Relaxed surfaces of Li2CaNb4O8 (P2/m)

Miller indices refer to the conventional cell with roughly a = 5.0 Å, b = 3.0 Å, c = 11.1 Å, beta = 89.5°. A slab's termination, or an adsorbate's site, needn't be the most stable one. Unless it was free, the lattice is the bulk crystal's, which may come from another functional.

A (001) slab (2 Ca, 4 Li, 8 Nb and 16 O atoms), relaxed in r2SCAN:
30
Lattice="5.8242 0 0 2.838 5.0859 0 0 0 26.0772" pbc="T T F"
Ca 0.022 0.013 7.765
O 5.815 1.681 9.137
O 4.301 4.258 9.137
O 7.247 4.255 9.134
O 2.898 1.702 9.21
Nb 4.352 0.863 10.448
Nb 2.874 3.38 10.448
Nb 5.785 3.397 10.397
Nb 1.468 0.862 10.454
O 5.808 1.716 11.747
O 4.329 4.235 11.747
O 7.219 4.239 11.745
O 2.901 1.703 11.773
Li 4.345 2.551 13.033
Li 7.231 2.563 13.039
Li 5.762 5.066 13.039
Li 8.649 5.078 13.045
O 1.43 0.84 14.304
O 4.348 0.827 14.33
O 2.84 3.394 14.33
O 5.774 3.39 14.332
Nb 2.863 1.681 15.623
Nb 5.803 1.68 15.63
Nb 4.295 4.249 15.63
Nb 7.208 4.232 15.68
O 1.433 0.841 16.867
O 4.341 0.862 16.94
O 2.868 3.371 16.94
O 5.747 3.374 16.943
Ca 4.309 2.53 18.312

A (001) slab (1 Ca, 2 Li, 4 Nb and 8 O atoms), relaxed in r2SCAN with the first 8 atoms held:
15
Lattice="2.9489 0 0 0 5.0224 0 0 0 24.4902" pbc="T T F"
Nb 0 1.695 10.416
Nb 1.474 4.19 10.452
O 1.474 0.858 11.743
O 0 3.354 11.762
Li 0 0 13.039
Li 1.474 2.511 13.039
O 0 1.669 14.315
O 1.474 4.164 14.334
Ca 0 4.952 7.544
O 1.474 0.821 9.086
O 0 3.382 9.147
Nb 1.474 0.829 15.658
Nb 0 3.339 15.666
O 0 1.644 16.806
O 1.474 4.158 16.811
